Relaxed point defects in MnFe3Si4 (R3)

Each is one defect in a periodic cell, named by the atoms that it adds and removes. Nearby atoms may have rearranged, and its site needn't be the most stable one. Unless it was free, the lattice is the bulk crystal's, which may come from another functional.

In in place of one Si atom (Fe27InMn9Si35, net moment 47.4 μB), relaxed in r2SCAN:
72
Lattice="3.142 5.4421 7.803 3.142 -5.4421 7.803 6.2839 0 -7.803" pbc="T T T"
Mn 6.281 0.007 -7.725
Fe 7.195 -1.299 -4.034
Fe 4.743 -0.143 -4.012
Fe 6.923 1.417 -3.998
Si 6.3 -0.053 -2.256
Fe 3.917 0.429 -1.479
Fe 8.006 1.688 -1.467
Fe 6.974 -2.204 -1.433
Si 8.785 -3.264 -0.656
Si 4.683 -1.635 -0.654
Si 8.496 -0.594 -0.661
In 5.676 2.168 -0.663
Si 7.892 3.821 -0.701
Si 2.163 -0.585 -0.649
Mn 6.331 -0.125 0.133
Si 6.261 -3.62 0.301
Si 3.112 1.835 0.309
Si 9.475 1.816 0.372
Fe 7.826 -1.868 1.181
Fe 3.927 -0.396 1.173
Fe 7.262 2.273 1.28
Si 8.403 -4.146 1.983
Si 5.652 -1.557 2.005
Si 1.636 0.231 1.976
Si 7.956 0.201 2.012
Si 5.298 1.321 1.994
Si 8.837 3.964 1.985
Mn 6.288 -3.632 2.622
Mn 3.145 1.811 2.608
Mn 9.436 1.83 2.659
Si 9.436 -1.818 2.824
Si 3.133 -1.812 2.852
Si 6.296 3.641 2.88
Fe 7.214 -1.252 3.772
Fe 4.73 -0.152 3.772
Fe 6.935 1.44 3.775
Si 5.68 -5.06 4.458
Si 7.768 -3.417 4.518
Si 5.362 -2.38 4.503
Si 2.555 0.376 4.467
Si 4.673 2.011 4.478
Si 2.214 3.04 4.468
Si 8.827 0.443 4.553
Si 10.94 1.995 4.568
Si 8.503 3.039 4.556
Mn 9.446 -1.754 5.105
Mn 3.142 -1.818 5.179
Mn 6.281 3.623 5.198
Si 6.275 0.03 5.525
Fe 4.665 -3.759 6.345
Fe 6.843 -2.117 6.327
Fe 3.857 3.206 6.344
Fe 4.009 0.504 6.36
Fe 10.309 0.485 6.387
Fe 7.821 1.71 6.368
Si 4.676 -1.633 7.137
Si 8.439 -0.529 7.117
Si 5.686 2.177 7.149
Mn 6.268 -0.005 7.895
Fe 3.974 -3.194 8.96
Fe 7.79 -1.786 9.035
Fe 3.909 -0.394 8.961
Fe 10.191 -0.421 8.958
Fe 7.11 2.269 8.986
Fe 4.683 3.579 8.971
Si 5.641 -1.537 9.79
Si 7.912 0.272 9.788
Si 5.275 1.296 9.784
Fe 7.199 -1.265 11.575
Fe 4.72 -0.141 11.573
Fe 6.917 1.441 11.612
Si 6.26 -0.026 13.331

Al in place of one Mn atom (AlFe27Mn8Si36, net moment 39.4 μB), relaxed in r2SCAN:
72
Lattice="3.142 5.4421 7.803 3.142 -5.4421 7.803 6.2839 0 -7.803" pbc="T T T"
Al 6.29 0.002 -7.618
Fe 7.203 -1.265 -4.028
Fe 4.735 -0.155 -4.024
Fe 6.931 1.423 -4.005
Si 6.281 -0.016 -2.259
Fe 6.973 -2.192 -1.443
Fe 4.049 0.496 -1.443
Fe 7.841 1.683 -1.435
Si 8.826 -3.206 -0.7
Si 4.701 -1.631 -0.67
Si 2.242 -0.597 -0.708
Si 8.476 -0.585 -0.665
Si 5.65 2.195 -0.671
Si 7.795 3.813 -0.711
Mn 6.284 0.005 0.085
Si 6.302 -3.641 0.298
Si 3.123 1.81 0.294
Si 9.46 1.867 0.328
Fe 7.136 2.253 1.145
Fe 7.82 -1.846 1.173
Fe 3.926 -0.403 1.165
Si 8.367 -4.084 2.029
Si 5.667 -1.538 1.977
Si 1.71 0.248 2.023
Si 7.931 0.234 1.971
Si 5.27 1.311 1.973
Si 8.789 3.851 2.031
Mn 6.273 -3.618 2.64
Mn 3.163 1.826 2.634
Mn 9.428 1.799 2.647
Si 3.144 -1.819 2.833
Si 9.441 -1.81 2.832
Si 6.287 3.635 2.826
Fe 7.197 -1.263 3.78
Fe 4.751 -0.145 3.789
Fe 6.932 1.414 3.781
Si 5.684 -5.029 4.536
Si 7.786 -3.442 4.542
Si 5.371 -2.424 4.546
Si 2.562 0.399 4.501
Si 4.642 2.019 4.544
Si 10.945 1.994 4.54
Si 2.232 3.048 4.533
Si 8.52 3.024 4.543
Si 8.848 0.42 4.554
Mn 3.154 -1.808 5.147
Mn 9.42 -1.806 5.142
Mn 6.29 3.617 5.139
Si 6.287 0.001 5.557
Fe 4.677 -3.772 6.378
Fe 6.977 -2.186 6.363
Fe 3.988 0.502 6.378
Fe 10.358 0.5 6.378
Fe 7.834 1.7 6.368
Fe 3.818 3.28 6.378
Si 4.703 -1.641 7.142
Si 8.5 -0.55 7.143
Si 5.66 2.197 7.139
Mn 6.287 0.008 7.902
Fe 3.957 -3.217 8.979
Fe 7.827 -1.85 8.968
Fe 3.92 -0.399 8.965
Fe 10.245 -0.406 8.975
Fe 7.122 2.257 8.97
Fe 4.668 3.632 8.977
Si 5.66 -1.548 9.777
Si 7.951 0.231 9.776
Si 5.262 1.324 9.783
Fe 7.204 -1.254 11.573
Fe 4.736 -0.159 11.572
Fe 6.922 1.426 11.574
Si 6.285 0.004 13.337

Al in place of one Fe atom (AlFe26Mn9Si36, net moment 41.2 μB), relaxed in r2SCAN:
72
Lattice="3.142 5.4421 7.803 3.142 -5.4421 7.803 6.2839 0 -7.803" pbc="T T T"
Mn 6.267 -0.005 -7.727
Fe 7.153 -1.323 -4.022
Fe 4.715 -0.207 -4.042
Fe 7.002 1.39 -4.036
Si 6.284 0.015 -2.292
Fe 6.986 -2.172 -1.41
Fe 4.049 0.491 -1.434
Fe 7.822 1.712 -1.438
Si 8.484 -0.553 -0.657
Si 2.19 -0.543 -0.662
Si 5.669 2.202 -0.676
Si 7.8 3.834 -0.682
Si 8.821 -3.229 -0.633
Si 4.671 -1.634 -0.649
Mn 6.255 -0.012 0.037
Si 6.293 -3.615 0.331
Si 3.141 1.818 0.265
Si 9.419 1.844 0.286
Fe 7.119 2.307 1.138
Fe 7.841 -1.806 1.239
Fe 3.847 -0.368 1.161
Si 7.91 0.326 1.833
Si 5.58 -1.56 1.908
Si 8.795 3.91 1.946
Si 8.421 -4.107 2.01
Si 1.583 0.215 1.957
Si 5.347 1.227 1.992
Mn 3.169 1.807 2.621
Mn 6.29 -3.594 2.679
Mn 9.443 1.816 2.658
Si 9.567 -1.873 2.844
Si 3.136 -1.803 2.862
Si 6.304 3.576 2.866
Al 7.276 -1.248 3.704
Fe 4.713 -0.166 3.768
Fe 7.028 1.341 3.776
Si 5.684 -5.038 4.547
Si 5.306 -2.43 4.542
Si 4.712 1.972 4.546
Si 7.839 -3.533 4.575
Si 2.561 0.386 4.581
Si 10.979 1.985 4.573
Si 2.193 3.043 4.575
Si 8.479 3.02 4.582
Si 8.922 0.467 4.655
Mn 9.379 -1.789 5.145
Mn 3.121 -1.813 5.188
Mn 6.271 3.646 5.184
Si 6.202 0.069 5.554
Fe 6.988 -2.161 6.315
Fe 4.688 -3.73 6.369
Fe 4.035 0.513 6.381
Fe 10.365 0.54 6.418
Fe 7.832 1.706 6.393
Fe 3.852 3.259 6.358
Si 4.688 -1.612 7.136
Si 8.502 -0.537 7.113
Si 5.674 2.194 7.15
Mn 6.308 -0.009 7.878
Fe 4.019 -3.179 8.955
Fe 7.825 -1.869 8.968
Fe 3.882 -0.37 8.969
Fe 10.187 -0.384 8.994
Fe 7.12 2.259 8.987
Fe 4.673 3.57 8.974
Si 5.67 -1.491 9.747
Si 7.945 0.233 9.792
Si 5.292 1.292 9.781
Fe 7.178 -1.333 11.569
Fe 4.724 -0.149 11.57
Fe 6.933 1.396 11.579
Si 6.275 0.006 13.333

Al in place of one Si atom (AlFe27Mn9Si35, net moment 47.7 μB), relaxed in r2SCAN:
72
Lattice="3.142 5.4421 7.803 3.142 -5.4421 7.803 6.2839 0 -7.803" pbc="T T T"
Fe 7.178 -1.341 -4.091
Fe 4.678 -0.102 -4.092
Fe 6.999 1.451 -4.092
Al 6.288 0.001 -2.269
Fe 7.022 -2.231 -1.425
Fe 3.989 0.482 -1.423
Fe 7.855 1.75 -1.426
Si 4.747 -1.606 -0.658
Si 8.449 -0.532 -0.659
Si 5.672 2.142 -0.658
Si 8.823 -3.262 -0.632
Si 2.189 -0.56 -0.634
Si 7.853 3.826 -0.634
Mn 6.286 0.002 0.123
Si 6.276 -3.625 0.282
Si 3.147 1.828 0.282
Si 9.436 1.811 0.279
Fe 7.82 -1.901 1.165
Fe 3.872 -0.373 1.165
Fe 7.173 2.283 1.164
Si 8.464 -4.154 1.913
Si 1.595 0.195 1.917
Si 8.803 3.966 1.911
Si 5.665 -1.454 1.995
Si 7.858 0.191 1.995
Si 5.339 1.273 1.995
Mn 6.281 -3.631 2.627
Mn 3.145 1.821 2.626
Mn 9.436 1.811 2.627
Si 3.163 -1.815 2.874
Si 9.418 -1.794 2.872
Si 6.276 3.612 2.873
Fe 7.176 -1.339 3.787
Fe 4.68 -0.099 3.787
Fe 7.002 1.444 3.786
Si 5.655 -5.071 4.563
Si 7.849 -3.456 4.564
Si 5.338 -2.371 4.572
Si 2.507 0.379 4.564
Si 8.814 0.365 4.571
Si 4.708 2.011 4.569
Si 10.998 1.995 4.562
Si 2.212 3.082 4.563
Si 8.502 3.08 4.566
Mn 3.137 -1.801 5.222
Mn 9.429 -1.826 5.221
Mn 6.302 3.637 5.222
Si 6.29 0.002 5.485
Fe 4.684 -3.724 6.379
Fe 7.006 -2.195 6.375
Fe 4.03 0.477 6.373
Fe 10.313 0.474 6.382
Fe 7.829 1.717 6.376
Fe 3.866 3.252 6.377
Si 4.711 -1.619 7.164
Si 8.477 -0.556 7.163
Si 5.674 2.179 7.165
Mn 3.143 -5.439 7.805
Mn 6.285 0.003 7.825
Fe 4.04 -3.138 8.981
Fe 7.831 -1.918 8.966
Fe 3.852 -0.373 8.966
Fe 10.133 -0.375 8.981
Fe 7.183 2.302 8.966
Fe 4.693 3.521 8.979
Si 5.673 -1.435 9.767
Si 7.838 0.188 9.767
Si 5.352 1.255 9.765
Fe 7.182 -1.33 11.57
Fe 4.684 -0.106 11.572
Fe 6.993 1.444 11.571
Si 6.289 0.001 13.273

Pd in place of one Mn atom (Fe27Mn8PdSi36, net moment 43.3 μB), relaxed in r2SCAN:
72
Lattice="3.142 5.4421 7.803 3.142 -5.4421 7.803 6.2839 0 -7.803" pbc="T T T"
Pd 6.288 0.002 -7.775
Fe 7.193 -1.321 -4.026
Fe 4.688 -0.12 -4.027
Fe 6.981 1.448 -4.026
Si 6.287 0.002 -2.301
Fe 7.053 -2.217 -1.434
Fe 3.983 0.448 -1.435
Fe 7.825 1.775 -1.434
Si 8.834 -3.228 -0.628
Si 4.804 -1.577 -0.627
Si 2.218 -0.589 -0.628
Si 8.396 -0.493 -0.625
Si 5.661 2.075 -0.625
Si 7.811 3.822 -0.627
Mn 6.288 0.002 0.037
Si 6.303 -3.632 0.242
Si 3.133 1.804 0.242
Si 9.427 1.833 0.242
Fe 7.878 -1.967 1.186
Fe 3.788 -0.393 1.186
Fe 7.197 2.364 1.186
Si 5.695 -1.392 1.936
Si 7.792 0.184 1.936
Si 5.377 1.213 1.935
Si 8.485 -4.165 2.034
Si 1.58 0.183 2.034
Si 8.798 3.989 2.034
Mn 6.261 -3.615 2.563
Mn 3.168 1.833 2.563
Mn 9.432 1.788 2.563
Si 3.153 -1.83 2.941
Si 9.44 -1.796 2.94
Si 6.267 3.632 2.939
Fe 7.186 -1.323 3.766
Fe 4.69 -0.113 3.766
Fe 6.986 1.443 3.766
Si 5.671 -5.081 4.538
Si 7.826 -3.446 4.548
Si 5.349 -2.37 4.535
Si 2.532 0.393 4.548
Si 8.811 0.375 4.535
Si 4.701 2.001 4.535
Si 10.997 2.01 4.538
Si 2.194 3.078 4.538
Si 8.504 3.059 4.548
Mn 3.154 -1.787 5.278
Mn 9.404 -1.818 5.278
Mn 6.305 3.609 5.277
Si 6.287 0.002 5.494
Fe 4.671 -3.659 6.367
Fe 7.057 -2.22 6.378
Fe 3.977 0.446 6.378
Fe 10.267 0.433 6.368
Fe 7.827 1.78 6.377
Fe 3.924 3.233 6.367
Si 4.799 -1.577 7.176
Si 8.399 -0.497 7.176
Si 5.664 2.081 7.175
Mn 6.287 0.002 7.831
Fe 4.056 -3.094 8.998
Fe 7.881 -1.974 8.967
Fe 3.779 -0.391 8.967
Fe 10.085 -0.383 8.998
Fe 7.202 2.37 8.967
Fe 4.722 3.483 8.998
Si 5.692 -1.392 9.719
Si 7.793 0.183 9.719
Si 5.377 1.215 9.719
Fe 7.175 -1.338 11.548
Fe 4.683 -0.095 11.548
Fe 7.005 1.441 11.548
Si 6.287 0.002 13.196

Pd in place of one Fe atom (Fe26Mn9PdSi36, net moment 43.8 μB), relaxed in r2SCAN:
72
Lattice="3.142 5.4421 7.803 3.142 -5.4421 7.803 6.2839 0 -7.803" pbc="T T T"
Mn 6.283 -0.003 -7.77
Fe 7.175 -1.334 -4.042
Fe 4.682 -0.115 -4.046
Fe 6.982 1.434 -4.033
Si 6.293 -0.019 -2.305
Fe 7.06 -2.226 -1.426
Fe 3.964 0.431 -1.423
Fe 7.815 1.784 -1.429
Si 8.795 -3.362 -0.604
Si 4.78 -1.576 -0.631
Si 2.107 -0.513 -0.625
Si 8.392 -0.502 -0.625
Si 5.662 2.086 -0.614
Si 7.936 3.862 -0.616
Mn 6.279 0.001 0.018
Si 6.274 -3.631 0.244
Si 3.162 1.81 0.249
Si 9.418 1.831 0.251
Fe 7.886 -1.967 1.181
Fe 3.763 -0.394 1.178
Fe 7.184 2.389 1.169
Si 5.665 -1.425 1.832
Si 7.823 0.251 1.837
Si 8.52 -4.213 1.933
Si 1.498 0.186 1.935
Si 5.375 1.203 1.926
Si 8.821 4.05 1.927
Mn 6.265 -3.645 2.553
Mn 3.146 1.806 2.569
Mn 9.443 1.831 2.572
Si 9.54 -1.851 2.901
Si 6.283 3.627 2.941
Si 3.145 -1.827 2.955
Pd 7.189 -1.311 3.767
Fe 4.677 -0.119 3.767
Fe 7 1.436 3.757
Si 5.664 -5.08 4.538
Si 2.519 0.37 4.539
Si 4.694 2.003 4.529
Si 11 2 4.535
Si 2.212 3.058 4.546
Si 8.48 3.08 4.538
Si 7.887 -3.516 4.618
Si 5.261 -2.418 4.563
Si 8.873 0.462 4.565
Mn 3.116 -1.805 5.317
Mn 9.453 -1.801 5.297
Mn 6.279 3.619 5.295
Si 6.232 0.09 5.548
Fe 4.669 -3.669 6.393
Fe 7.051 -2.229 6.37
Fe 10.262 0.439 6.391
Fe 3.964 0.45 6.379
Fe 7.819 1.789 6.376
Fe 3.914 3.216 6.375
Si 4.789 -1.578 7.184
Si 8.39 -0.506 7.176
Si 5.663 2.099 7.196
Mn 6.281 0.004 7.838
Fe 4.085 -3.098 8.952
Fe 7.878 -1.972 8.975
Fe 3.779 -0.371 8.961
Fe 10.06 -0.38 8.98
Fe 7.187 2.358 8.977
Fe 4.733 3.478 8.987
Si 5.692 -1.403 9.717
Si 7.783 0.178 9.734
Si 5.368 1.208 9.741
Fe 7.176 -1.337 11.562
Fe 4.694 -0.128 11.567
Fe 6.975 1.416 11.57
Si 6.28 -0.01 13.305

Pd in place of one Si atom (Fe27Mn9PdSi35, net moment 51 μB), relaxed in r2SCAN:
72
Lattice="3.142 5.4421 7.803 3.142 -5.4421 7.803 6.2839 0 -7.803" pbc="T T T"
Fe 7.168 -1.332 -4.002
Fe 4.691 -0.059 -4.027
Fe 7.038 1.42 -4.018
Si 6.267 0.058 -2.3
Fe 3.959 0.425 -1.488
Fe 8.026 1.687 -1.459
Fe 6.964 -2.186 -1.438
Pd 5.693 2.186 -0.674
Si 8.793 -3.261 -0.648
Si 4.674 -1.644 -0.625
Si 2.184 -0.573 -0.612
Si 8.529 -0.607 -0.637
Si 7.788 3.793 -0.631
Mn 6.342 -0.122 0.043
Mn 9.415 5.424 -0.005
Si 6.265 -3.639 0.286
Si 3.22 1.796 0.265
Si 9.498 1.8 0.35
Fe 7.827 -1.953 1.185
Fe 3.854 -0.398 1.182
Fe 7.269 2.299 1.306
Si 5.321 1.278 1.849
Si 1.562 0.184 1.945
Si 8.503 -4.196 1.955
Si 5.66 -1.474 1.974
Si 7.912 0.15 1.971
Si 8.843 4.031 1.986
Mn 3.142 1.817 2.604
Mn 6.312 -3.628 2.655
Mn 9.443 1.84 2.657
Si 3.136 -1.834 2.889
Si 9.439 -1.841 2.856
Si 6.276 3.697 2.921
Fe 4.712 -0.051 3.749
Fe 6.983 1.461 3.725
Fe 7.173 -1.336 3.794
Si 5.649 -5.112 4.54
Si 5.277 -2.322 4.52
Si 2.55 0.309 4.514
Si 4.708 2.039 4.529
Si 2.18 3.098 4.517
Si 7.893 -3.428 4.64
Si 8.805 0.418 4.573
Si 11.017 1.998 4.577
Si 8.464 3.109 4.573
Mn 3.128 -1.823 5.223
Mn 9.455 -1.731 5.175
Mn 6.278 3.613 5.242
Si 6.281 0.061 5.471
Fe 6.815 -2.091 6.337
Fe 4.7 -3.721 6.374
Fe 4.027 0.519 6.35
Fe 10.323 0.495 6.383
Fe 7.826 1.709 6.357
Fe 3.837 3.237 6.361
Si 4.634 -1.61 7.173
Si 8.499 -0.596 7.158
Si 5.683 2.195 7.17
Mn 6.29 -0.013 7.8
Fe 4.051 -3.162 8.955
Fe 7.778 -1.882 9.004
Fe 3.852 -0.374 8.975
Fe 10.137 -0.383 8.99
Fe 7.171 2.286 8.978
Fe 4.697 3.512 8.979
Si 5.639 -1.444 9.763
Si 7.853 0.221 9.759
Si 5.343 1.253 9.767
Fe 7.166 -1.33 11.568
Fe 4.676 -0.1 11.566
Fe 7.009 1.428 11.587
Si 6.265 -0.006 13.268

Sb in place of one Mn atom (Fe27Mn8SbSi36, net moment 37.7 μB), relaxed in r2SCAN:
72
Lattice="3.142 5.4421 7.803 3.142 -5.4421 7.803 6.2839 0 -7.803" pbc="T T T"
Sb 6.288 0.002 -7.624
Fe 7.215 -1.262 -4.019
Fe 4.729 -0.17 -4.02
Fe 6.918 1.438 -4.019
Si 6.287 0.002 -2.266
Fe 6.958 -2.173 -1.449
Fe 4.069 0.509 -1.449
Fe 7.836 1.67 -1.449
Si 8.839 -3.055 -0.716
Si 4.72 -1.639 -0.677
Si 2.365 -0.679 -0.716
Si 8.492 -0.535 -0.678
Si 5.651 2.18 -0.677
Si 7.659 3.741 -0.716
Mn 6.287 0.002 0.079
Si 6.294 -3.634 0.293
Si 3.135 1.814 0.295
Si 9.433 1.826 0.293
Fe 7.824 -1.845 1.159
Fe 3.919 -0.405 1.159
Fe 7.12 2.257 1.159
Si 5.666 -1.536 1.96
Si 7.929 0.232 1.96
Si 5.267 1.309 1.96
Si 8.34 -3.996 2.136
Si 1.798 0.223 2.137
Si 8.724 3.779 2.136
Mn 6.247 -3.608 2.647
Mn 3.182 1.842 2.648
Mn 9.434 1.771 2.647
Si 3.163 -1.838 2.829
Si 9.443 -1.784 2.83
Si 6.257 3.627 2.829
Fe 7.179 -1.26 3.775
Fe 4.748 -0.14 3.774
Fe 6.935 1.406 3.774
Si 5.68 -5.036 4.544
Si 10.954 1.995 4.542
Si 2.227 3.048 4.542
Si 7.766 -3.444 4.565
Si 5.365 -2.424 4.56
Si 2.564 0.445 4.567
Si 8.849 0.416 4.559
Si 4.649 2.013 4.56
Si 8.533 3.005 4.566
Mn 3.163 -1.793 5.125
Mn 9.403 -1.806 5.126
Mn 6.295 3.605 5.125
Si 6.287 0.002 5.558
Fe 4.673 -3.78 6.383
Fe 6.974 -2.185 6.363
Fe 4.051 0.501 6.363
Fe 10.369 0.495 6.381
Fe 7.837 1.69 6.363
Fe 3.819 3.291 6.381
Si 4.723 -1.627 7.121
Si 8.48 -0.539 7.121
Si 5.659 2.172 7.12
Mn 6.287 0.002 7.91
Fe 3.961 -3.22 8.994
Fe 7.825 -1.843 8.955
Fe 3.921 -0.407 8.954
Fe 10.243 -0.401 8.993
Fe 7.116 2.256 8.954
Fe 4.66 3.628 8.993
Si 5.658 -1.546 9.774
Si 7.943 0.231 9.772
Si 5.261 1.32 9.773
Fe 7.21 -1.275 11.554
Fe 4.719 -0.159 11.554
Fe 6.932 1.438 11.555
Si 6.285 0.001 13.221

Sb in place of one Fe atom (Fe26Mn9SbSi36, net moment 39.2 μB), relaxed in r2SCAN:
72
Lattice="3.142 5.4421 7.803 3.142 -5.4421 7.803 6.2839 0 -7.803" pbc="T T T"
Mn 6.256 -0.014 -7.717
Fe 7.15 -1.325 -4.032
Fe 4.701 -0.212 -4.048
Fe 7.019 1.373 -4.038
Si 6.288 -0.025 -2.302
Fe 6.963 -2.187 -1.407
Fe 4.044 0.481 -1.419
Fe 7.811 1.669 -1.416
Si 4.652 -1.635 -0.678
Si 2.183 -0.561 -0.656
Si 8.487 -0.582 -0.677
Si 5.641 2.243 -0.695
Si 7.785 3.824 -0.694
Si 8.815 -3.228 -0.639
Mn 6.247 0.01 0
Si 6.293 -3.653 0.333
Si 3.137 1.818 0.274
Si 9.436 1.877 0.29
Fe 7.103 2.329 1.123
Fe 7.868 -1.816 1.219
Fe 3.828 -0.367 1.159
Si 5.552 -1.595 1.737
Si 7.957 0.376 1.698
Si 8.425 -4.114 2.013
Si 1.584 0.204 1.954
Si 5.316 1.248 1.956
Si 8.785 3.895 1.954
Mn 6.29 -3.557 2.695
Mn 3.144 1.822 2.654
Mn 9.438 1.81 2.679
Si 9.72 -1.909 2.835
Si 3.146 -1.809 2.858
Si 6.28 3.572 2.863
Sb 7.294 -1.265 3.694
Fe 4.684 -0.131 3.767
Fe 7.028 1.333 3.762
Si 5.684 -5.046 4.563
Si 5.227 -2.491 4.614
Si 2.547 0.374 4.609
Si 4.686 1.997 4.562
Si 10.997 1.996 4.577
Si 8.473 3.026 4.579
Si 2.168 3.052 4.627
Si 7.913 -3.597 4.674
Si 8.992 0.542 4.689
Mn 9.383 -1.785 5.128
Mn 3.101 -1.804 5.17
Mn 6.273 3.636 5.17
Si 6.145 0.16 5.614
Fe 6.893 -2.17 6.34
Fe 4.667 -3.771 6.397
Fe 4.018 0.541 6.391
Fe 10.373 0.536 6.436
Fe 7.831 1.684 6.388
Fe 3.828 3.27 6.364
Si 4.665 -1.609 7.114
Si 8.486 -0.581 7.075
Si 5.667 2.212 7.148
Mn 6.312 -0.007 7.893
Fe 4.029 -3.199 8.942
Fe 7.83 -1.863 8.963
Fe 3.89 -0.375 8.958
Fe 10.191 -0.381 9.005
Fe 7.113 2.246 8.97
Fe 4.667 3.563 8.984
Si 5.705 -1.475 9.721
Si 7.956 0.235 9.796
Si 5.279 1.298 9.778
Fe 7.159 -1.34 11.573
Fe 4.745 -0.136 11.565
Fe 6.929 1.367 11.579
Si 6.272 -0.008 13.35

Sb in place of one Si atom (Fe27Mn9SbSi35, net moment 44.8 μB), relaxed in r2SCAN:
72
Lattice="3.142 5.4421 7.803 3.142 -5.4421 7.803 6.2839 0 -7.803" pbc="T T T"
Mn 6.29 0.003 -7.781
Fe 7.195 -1.386 -4.114
Fe 4.633 -0.09 -4.112
Fe 7.037 1.484 -4.117
Sb 6.289 0.003 -2.314
Fe 7.082 -2.268 -1.402
Fe 3.915 0.456 -1.406
Fe 7.854 1.825 -1.401
Si 8.823 -3.365 -0.61
Si 2.103 -0.519 -0.611
Si 7.937 3.882 -0.61
Si 4.754 -1.598 -0.539
Si 8.439 -0.526 -0.539
Si 5.669 2.135 -0.541
Mn 6.286 0.005 0.105
Si 6.274 -3.644 0.258
Si 3.141 1.839 0.279
Si 9.454 1.813 0.259
Fe 7.866 -1.994 1.191
Fe 3.768 -0.365 1.186
Fe 7.23 2.369 1.19
Si 8.511 -4.218 1.895
Si 5.684 -1.389 1.942
Si 1.521 0.189 1.894
Si 7.795 0.177 1.943
Si 5.384 1.225 1.941
Si 8.834 4.038 1.896
Mn 6.263 -3.622 2.557
Mn 3.161 1.831 2.571
Mn 9.437 1.795 2.56
Si 3.167 -1.813 2.94
Si 9.422 -1.79 2.942
Si 6.274 3.608 2.941
Fe 7.175 -1.309 3.768
Fe 4.706 -0.103 3.761
Fe 6.981 1.424 3.767
Si 5.659 -5.093 4.521
Si 7.799 -3.391 4.466
Si 5.327 -2.34 4.521
Si 2.595 0.394 4.48
Si 8.81 0.354 4.534
Si 4.72 2.011 4.542
Si 10.998 1.996 4.539
Si 8.475 3.002 4.476
Si 2.208 3.085 4.542
Mn 3.133 -1.796 5.308
Mn 9.424 -1.831 5.309
Mn 6.309 3.631 5.31
Si 6.283 0.006 5.507
Fe 4.692 -3.652 6.362
Fe 7.052 -2.234 6.363
Fe 3.965 0.444 6.371
Fe 10.248 0.435 6.372
Fe 7.83 1.79 6.37
Fe 3.928 3.215 6.374
Si 4.786 -1.566 7.181
Si 8.393 -0.511 7.183
Si 5.674 2.08 7.184
Mn 6.286 0 7.836
Fe 4.065 -3.063 8.97
Fe 7.879 -1.961 8.992
Fe 3.792 -0.396 8.996
Fe 10.056 -0.389 8.975
Fe 7.193 2.359 8.996
Fe 4.746 3.46 8.977
Si 5.699 -1.392 9.735
Si 7.786 0.187 9.738
Si 5.376 1.208 9.736
Fe 7.18 -1.33 11.57
Fe 4.694 -0.104 11.576
Fe 6.996 1.441 11.589
Si 6.286 -0.014 13.306
